Relaxed point defects in AsInBeAl2Se4 (P1)

Each is one defect in a periodic cell, named by the atoms that it adds and removes. Nearby atoms may have rearranged, and its site needn't be the most stable one. Unless it was free, the lattice is the bulk crystal's, which may come from another functional.

N in place of one Se atom (Al12As6Be6In6NSe23, charge -1), loosely relaxed in r2SCAN:
54
Lattice="3.5155 7.5821 6.2825 -3.3754 7.7216 -6.2878 -13.4781 -0.0384 -0.0281" pbc="T T T"
Se -6.887 6.36 -4.97
Se -13.659 6.475 -4.97
In -10.052 9.417 -4.447
In -3.305 9.435 -4.403
Se -9.882 4.91 -3.757
Se -14.316 10.028 -3.818
Se -3.022 4.988 -3.683
Se -7.601 9.99 -3.744
Se -6.837 3.185 -2.433
Se -11.35 8.299 -2.43
Se -13.633 3.3 -2.342
Se -4.401 8.216 -2.332
Al -10.062 6.33 -1.823
Al -7.765 11.408 -1.809
Al -1.011 11.419 -1.812
Al -2.894 6.367 -1.609
Se -10.085 1.756 -1.153
Se -3.347 1.73 -1.111
Se -7.804 6.863 -1.141
Se -12.241 11.935 -1.128
Se -5.509 11.922 -1.119
N -1.302 6.573 -0.75
Al -6.744 4.759 -0.582
Al -0.262 5.099 -0.494
Al -11.268 9.809 -0.529
Al -4.448 9.828 -0.525
As -11.275 5.089 -0.108
As -4.39 5.055 -0.09
As -2.067 10.051 -0.089
As -8.899 10.148 -0.049
Be -1.078 7.861 0.242
Be -10.118 3.239 0.589
Be -7.771 8.307 0.646
Be -3.335 3.204 0.677
Be -12.195 13.394 0.66
Be -5.461 13.378 0.651
Se -8.029 3.867 1.248
Se -12.592 8.769 1.161
Se -1.296 3.851 1.345
Se -5.713 8.923 1.31
In -11.083 6.768 1.844
In -4.357 6.736 1.863
In -1.901 11.792 1.855
In -8.824 11.869 1.885
Se -8.669 7.446 2.538
Se -1.933 7.368 2.484
Se -5.679 5.661 3.896
Se 1.1 5.687 3.902
Al -2.061 8.765 4.413
Al -8.85 8.874 4.473
Al -5.547 7.229 5.745
Al 1.192 7.218 5.777
As -9.922 7.528 6.209
As -3.175 7.531 6.211

N in place of one Se atom (Al12As6Be6In6NSe23, charge +1), loosely relaxed in r2SCAN:
54
Lattice="3.5155 7.5821 6.2825 -3.3754 7.7216 -6.2878 -13.4781 -0.0384 -0.0281" pbc="T T T"
Se -13.654 6.489 -4.956
Se -6.907 6.417 -4.95
In -10.026 9.418 -4.487
In -3.321 9.468 -4.376
Se -9.878 4.899 -3.765
Se -14.327 10.015 -3.791
Se -7.578 9.967 -3.765
Se -3.019 4.963 -3.692
Se -11.341 8.301 -2.488
Se -6.888 3.201 -2.416
Se -13.639 3.293 -2.358
Se -4.382 8.216 -2.289
Al -10.058 6.339 -1.851
Al -7.731 11.373 -1.822
Al -0.945 11.43 -1.809
Al -2.911 6.338 -1.619
Se -3.329 1.744 -1.147
Se -10.088 1.776 -1.14
Se -7.806 6.866 -1.136
Se -5.465 11.887 -1.09
Se -12.207 11.967 -1.141
N -1.296 6.528 -0.787
Al -6.77 4.759 -0.561
Al -13.716 5.014 -0.565
Al -11.217 9.825 -0.624
Al -4.509 9.753 -0.446
As -4.399 5.035 -0.107
As -11.271 5.102 -0.112
As -8.875 10.136 -0.047
As -2.083 10.1 0.013
Be -0.97 7.778 0.172
Be -10.096 3.232 0.622
Be -7.784 8.287 0.647
Be -3.323 3.188 0.659
Be -12.173 13.407 0.659
Be -5.448 13.358 0.659
Se -12.618 8.767 1.026
Se -8.028 3.875 1.282
Se -1.312 3.901 1.343
Se -5.753 8.898 1.395
In -11.098 6.737 1.888
In -4.429 6.683 1.857
In -8.818 11.883 1.867
In -1.946 11.889 1.943
Se -2.002 7.514 2.373
Se -8.707 7.441 2.562
Se -5.654 5.632 3.924
Se 1.063 5.658 3.928
Al -2.056 8.821 4.419
Al -8.851 8.875 4.5
Al -5.555 7.24 5.747
Al 1.192 7.23 5.781
As -9.933 7.544 6.245
As -3.163 7.514 6.17

N in place of one Se atom (Al12As6Be6In6NSe23, atomic moments summing to 0.6 μB), loosely relaxed in r2SCAN:
54
Lattice="3.5155 7.5821 6.2825 -3.3754 7.7216 -6.2878 -13.4781 -0.0384 -0.0281" pbc="T T T"
Se -6.893 6.377 -4.961
Se -13.661 6.478 -4.952
In -10.042 9.413 -4.46
In -3.306 9.449 -4.393
Se -9.876 4.899 -3.762
Se -14.319 10.013 -3.804
Se -3.025 4.964 -3.677
Se -7.592 9.978 -3.749
Se -6.868 3.19 -2.424
Se -11.346 8.295 -2.447
Se -13.64 3.288 -2.348
Se -4.393 8.218 -2.314
Al -10.058 6.327 -1.836
Al -7.752 11.386 -1.808
Al -0.98 11.42 -1.812
Al -2.914 6.351 -1.611
Se -3.337 1.74 -1.128
Se -10.089 1.757 -1.141
Se -7.805 6.863 -1.139
Se -12.233 11.946 -1.118
Se -5.489 11.909 -1.11
N -1.313 6.548 -0.75
Al -6.759 4.759 -0.572
Al -11.245 9.814 -0.563
Al -0.238 5.067 -0.519
Al -4.488 9.793 -0.49
As -4.395 5.044 -0.089
As -11.265 5.092 -0.104
As -8.887 10.138 -0.039
As -2.085 10.07 -0.049
Be -1.029 7.839 0.212
Be -10.109 3.234 0.602
Be -3.331 3.196 0.671
Be -7.78 8.288 0.654
Be -12.192 13.401 0.676
Be -5.455 13.371 0.656
Se -12.6 8.757 1.106
Se -8.028 3.866 1.262
Se -1.304 3.881 1.337
Se -5.733 8.916 1.354
In -4.414 6.706 1.872
In -11.088 6.75 1.867
In -1.925 11.832 1.901
In -8.82 11.872 1.885
Se -1.971 7.41 2.453
Se -8.684 7.43 2.553
Se -5.68 5.637 3.917
Se 1.084 5.674 3.922
Al -2.061 8.798 4.427
Al -8.851 8.868 4.483
Al -5.558 7.227 5.752
Al 1.191 7.227 5.783
As -9.927 7.535 6.225
As -3.175 7.518 6.191
